Relaxed structures: I41/amd TiO2(101) on Fd-3m La2Hf2O7(110)

4 cells of TiO2(101) on 1 of La2Hf2O7(110), with [010] along [1-10]; the film is strained by +4.8% and +0.3% in the plane and −2.2% along its normal. The learned potential PET-MAD placed the film on the substrate, for up to three pairs of terminations. DFT then relaxed up to 6 Å on each side of the interface, with the rest of the substrate held and the rest of the film rigid, and the same atoms of each slab alone.

The strained slab of I41/amd TiO2(101) alone (96 O and 48 Ti atoms), relaxed in r2SCAN+rVV10:
144
Lattice="7.5917 0 0 0 10.7363 0 0 0 33.6" pbc="T T F"
O 3.794 0.611 7.087
O 7.59 0.611 7.087
O 1.896 5.979 7.087
O 5.692 5.979 7.087
O 1.897 2.771 7.797
O 5.693 2.771 7.797
O 3.795 8.139 7.797
O 7.591 8.139 7.797
Ti 0 2.209 7.944
Ti 3.795 2.209 7.944
Ti 1.897 7.577 7.944
Ti 5.693 7.577 7.944
O 0 4.272 8.359
O 3.796 4.272 8.359
O 1.898 9.64 8.359
O 5.694 9.64 8.359
Ti 1.893 4.684 8.457
Ti 5.689 4.683 8.457
Ti 3.792 10.051 8.457
Ti 7.588 10.052 8.457
O 3.794 1.228 9.432
O 7.591 1.228 9.432
O 1.896 6.596 9.432
O 5.692 6.596 9.432
O 1.898 4.349 10.464
O 5.693 4.349 10.464
O 0 9.717 10.464
O 3.796 9.717 10.464
Ti 0.001 0.768 11.302
Ti 3.797 0.768 11.302
Ti 1.898 6.136 11.302
Ti 5.694 6.136 11.302
O 1.898 1.21 11.469
O 5.694 1.21 11.469
O 0 6.578 11.469
O 3.796 6.578 11.469
O 0 2.73 11.875
O 3.796 2.73 11.875
O 1.898 8.098 11.875
O 5.694 8.098 11.875
Ti 1.898 3.116 12.037
Ti 5.694 3.116 12.037
Ti 0 8.484 12.037
Ti 3.796 8.484 12.037
O 1.899 5.002 12.797
O 5.694 5.002 12.797
O 0.001 10.37 12.797
O 3.797 10.37 12.797
O 1.899 2.821 13.92
O 5.695 2.821 13.92
O 0.001 8.189 13.92
O 3.797 8.189 13.92
Ti 1.899 4.708 14.681
Ti 5.694 4.708 14.681
Ti 0.001 10.076 14.681
Ti 3.796 10.076 14.681
O 0.001 5.109 14.861
O 3.796 5.109 14.861
O 1.899 10.477 14.861
O 5.694 10.477 14.861
O 0 1.247 15.298
O 3.796 1.247 15.298
O 1.898 6.615 15.298
O 5.694 6.615 15.298
Ti 1.898 1.649 15.476
Ti 5.694 1.649 15.476
Ti 0 7.017 15.476
Ti 3.796 7.017 15.476
O 1.899 3.535 16.236
O 5.694 3.535 16.236
O 0.001 8.904 16.236
O 3.797 8.904 16.236
O 1.899 1.354 17.36
O 5.695 1.354 17.36
O 0.001 6.722 17.36
O 3.797 6.722 17.36
Ti 1.899 3.241 18.12
Ti 5.694 3.241 18.12
Ti 0.001 8.609 18.12
Ti 3.796 8.609 18.12
O 0.001 3.642 18.3
O 3.796 3.642 18.3
O 1.899 9.01 18.3
O 5.694 9.01 18.3
O 1.898 5.148 18.737
O 5.694 5.148 18.737
O 0 10.517 18.737
O 3.796 10.517 18.737
Ti 1.898 0.182 18.915
Ti 5.694 0.182 18.915
Ti 0 5.55 18.915
Ti 3.796 5.55 18.915
O 1.899 2.069 19.675
O 5.694 2.069 19.675
O 0.001 7.437 19.675
O 3.797 7.437 19.675
O 0.001 5.256 20.799
O 3.797 5.256 20.799
O 1.899 10.624 20.799
O 5.695 10.624 20.799
Ti 1.899 1.775 21.559
Ti 5.694 1.775 21.559
Ti 0.001 7.143 21.559
Ti 3.796 7.143 21.559
O 0.001 2.175 21.739
O 3.796 2.175 21.739
O 1.899 7.544 21.739
O 5.694 7.544 21.739
O 1.898 3.686 22.116
O 5.694 3.686 22.116
O 0 9.054 22.116
O 3.796 9.054 22.116
Ti 0.004 4.124 22.289
Ti 3.8 4.124 22.289
Ti 1.902 9.492 22.289
Ti 5.698 9.492 22.289
O 1.897 0.55 23.13
O 5.693 0.55 23.13
O 3.795 5.918 23.13
O 7.591 5.918 23.13
O 3.795 3.684 24.16
O 7.591 3.684 24.16
O 1.897 9.052 24.16
O 5.693 9.052 24.16
Ti 1.888 0.202 25.146
Ti 5.684 0.202 25.146
Ti 3.786 5.57 25.146
Ti 7.581 5.57 25.146
O 3.795 0.622 25.238
O 7.591 0.622 25.238
O 1.897 5.99 25.238
O 5.693 5.99 25.238
Ti 3.793 2.681 25.635
Ti 7.589 2.681 25.635
Ti 1.895 8.049 25.635
Ti 5.691 8.049 25.635
O 1.897 2.13 25.802
O 5.692 2.13 25.802
O 3.794 7.499 25.802
O 7.59 7.499 25.802
O 3.791 4.279 26.51
O 7.587 4.279 26.51
O 1.893 9.647 26.51
O 5.689 9.647 26.51
